Relaxed structures: Fd-3m YNi2(111) on Fm-3m SrCl2(111)

1 cell of YNi2(111) on 1 of SrCl2(111), with [1-10] along [10-1]; the film is strained by −1.9% and −1.9% in the plane and +1.6% along its normal. The learned potential PET-MAD placed the film on the substrate, for up to three pairs of terminations. DFT then relaxed up to 6 Å on each side of the interface, with the rest of the substrate held and the rest of the film rigid, and the same atoms of each slab alone.

The interface (10 Cl, 12 Ni, 5 Sr and 6 Y atoms), relaxed in r2SCAN+rVV10:
33
Lattice="4.923 0 0 -2.4615 4.2634 0 0 0 44.8" pbc="T T F"
Cl 2.463 1.424 6.515
Sr -0.002 2.84 7.617
Cl 0.001 0.001 8.617
Cl -0.001 2.842 10.614
Sr 0 0 11.614
Cl 2.462 1.421 12.619
Cl 0 0 14.629
Sr 2.462 1.421 15.634
Cl 0 2.842 16.639
Cl 2.462 1.421 18.648
Sr 0 2.842 19.653
Cl 2.46 4.259 20.645
Cl -0.004 2.84 22.675
Sr 2.457 4.257 23.645
Cl 2.454 1.402 24.637
Ni 2.462 2.683 26.562
Y 0 4.023 26.856
Ni 1.219 1.876 28.534
Ni 3.68 1.873 28.538
Ni 2.452 4.04 28.463
Y -0.013 3.98 30.012
Ni -0.011 1.124 30.581
Y 2.452 2.562 31.092
Ni 1.217 0.442 32.65
Ni -0.011 2.571 32.647
Ni 3.678 0.438 32.651
Y 2.449 2.57 34.175
Ni -0.012 3.992 34.707
Y -0.012 1.15 35.253
Ni 2.45 1.147 36.772
Ni -1.247 3.28 36.773
Ni 1.216 3.281 36.773
Y -0.008 1.154 38.314

The slab of Fm-3m SrCl2(111) alone (10 Cl and 5 Sr atoms), relaxed in r2SCAN+rVV10:
15
Lattice="4.923 0 0 -2.4615 4.2634 0 0 0 32" pbc="T T F"
Cl 2.463 1.424 6.887
Sr -0.002 2.84 7.99
Cl 0.001 0.001 8.989
Cl -0.001 2.842 10.987
Sr 0 0 11.987
Cl 2.462 1.421 12.992
Cl 0 0 15.002
Sr 2.462 1.421 16.006
Cl 0 2.842 17.011
Cl 2.462 1.421 19.021
Sr 0 2.842 20.026
Cl 0 0 21.022
Cl 0.002 2.843 23.017
Sr 0.001 0 24.024
Cl 2.464 1.423 25.113

The strained slab of Fd-3m YNi2(111) alone (12 Ni and 6 Y atoms), relaxed in r2SCAN+rVV10:
18
Lattice="4.923 0 0 -2.4615 4.2634 0 0 0 25.6" pbc="T T F"
Ni 2.449 2.563 6.983
Y -0.007 3.982 7.042
Ni 1.207 1.849 8.834
Ni 3.687 1.847 8.836
Ni 2.446 3.995 8.834
Y -0.014 3.984 10.276
Ni -0.011 1.139 10.884
Y 2.451 2.562 11.4
Ni 1.216 0.433 12.946
Ni 3.677 0.429 12.947
Ni -0.012 2.562 12.943
Y 2.448 2.561 14.471
Ni -0.013 3.982 15.003
Y -0.012 1.141 15.549
Ni 2.449 1.138 17.068
Ni -1.248 3.271 17.069
Ni 1.215 3.271 17.069
Y -0.009 1.145 18.611

The interface (10 Cl, 12 Ni, 5 Sr and 6 Y atoms), relaxed in r2SCAN+rVV10:
33
Lattice="4.923 0 0 -2.4615 4.2634 0 0 0 44.8" pbc="T T F"
Cl 2.463 1.424 6.59
Sr -0.002 2.84 7.692
Cl 0.001 0.001 8.692
Cl -0.001 2.842 10.69
Sr 0 0 11.689
Cl 2.462 1.421 12.694
Cl 0 0 14.704
Sr 2.462 1.421 15.709
Cl 0 2.842 16.714
Cl 2.462 1.421 18.724
Sr 0 2.842 19.729
Cl 2.46 4.262 20.745
Cl -0.002 2.839 22.733
Sr 2.459 4.259 23.75
Cl 2.459 1.416 24.528
Y 2.445 1.412 27.194
Ni 2.444 4.253 28.032
Y -0.021 2.834 28.571
Ni 1.23 0.707 30.047
Ni 3.662 0.706 30.046
Ni 2.444 2.811 30.047
Y -0.016 2.828 31.625
Ni 2.445 1.407 32.159
Y 2.444 4.25 32.67
Ni 1.221 2.114 34.224
Ni 3.667 2.114 34.224
Ni -0.018 4.258 34.225
Y 2.445 4.25 35.773
Ni -0.017 2.829 36.24
Y 2.445 1.407 37.108
Ni -0.016 1.402 38.221
Ni -1.252 3.541 38.221
Ni 1.218 3.54 38.222

The strained slab of Fd-3m YNi2(111) alone (12 Ni and 6 Y atoms), relaxed in r2SCAN+rVV10:
18
Lattice="4.923 0 0 -2.4615 4.2634 0 0 0 24" pbc="T T F"
Y 2.436 1.407 6.428
Ni 2.434 4.251 7.301
Y -0.031 2.831 7.835
Ni 1.226 0.708 9.301
Ni 3.649 0.707 9.298
Ni 2.437 2.805 9.301
Y -0.024 2.828 10.883
Ni 2.437 1.406 11.415
Y 2.436 4.25 11.917
Ni 1.214 2.114 13.476
Ni 3.659 2.115 13.475
Ni -0.025 4.258 13.476
Y 2.438 4.25 15.025
Ni -0.024 2.829 15.492
Y 2.438 1.408 16.359
Ni -0.023 1.402 17.472
Ni -1.259 3.541 17.473
Ni 1.21 3.54 17.473

The interface (10 Cl, 12 Ni, 5 Sr and 6 Y atoms), relaxed in r2SCAN+rVV10:
33
Lattice="4.923 0 0 -2.4615 4.2634 0 0 0 46.08" pbc="T T F"
Cl 2.463 1.424 6.749
Sr -0.002 2.84 7.852
Cl 0.001 0.001 8.851
Cl -0.001 2.842 10.849
Sr 0 0 11.849
Cl 2.462 1.421 12.853
Cl 0 0 14.863
Sr 2.462 1.421 15.868
Cl 0 2.842 16.873
Cl 2.462 1.421 18.883
Sr 0 2.842 19.888
Cl 0.003 0.001 20.917
Cl 0.003 2.841 22.922
Sr 0.005 0 23.936
Cl 2.469 1.42 24.9
Y 2.483 1.424 27.677
Ni 0.022 1.423 29.204
Ni -1.218 3.566 29.209
Ni 1.259 3.564 29.204
Y 2.489 1.427 30.744
Ni 0.029 2.847 31.238
Y 0.03 0.005 31.811
Ni 2.493 0.004 33.333
Ni -1.203 2.135 33.337
Ni 1.259 2.138 33.336
Y 0.029 0.002 34.887
Ni 2.491 1.425 35.375
Y 0.029 2.845 35.993
Ni 1.273 0.722 37.436
Ni 3.706 0.721 37.437
Ni 2.491 2.829 37.437
Y 0.033 2.844 39.228
Ni 0.033 0.007 39.288

The strained slab of Fd-3m YNi2(111) alone (12 Ni and 6 Y atoms), relaxed in r2SCAN+rVV10:
18
Lattice="4.923 0 0 -2.4615 4.2634 0 0 0 25.6" pbc="T T F"
Y 2.496 1.435 6.986
Ni 0.03 1.433 8.524
Ni -1.209 3.576 8.536
Ni 1.268 3.575 8.526
Y 2.496 1.434 10.041
Ni 0.038 2.854 10.567
Y 0.038 0.012 11.128
Ni 2.498 0.012 12.652
Ni -1.198 2.143 12.656
Ni 1.264 2.147 12.655
Y 0.035 0.01 14.206
Ni 2.496 1.433 14.694
Y 0.035 2.853 15.312
Ni 1.278 0.73 16.755
Ni 3.712 0.729 16.756
Ni 2.496 2.837 16.756
Y 0.038 2.852 18.547
Ni 0.038 0.015 18.608
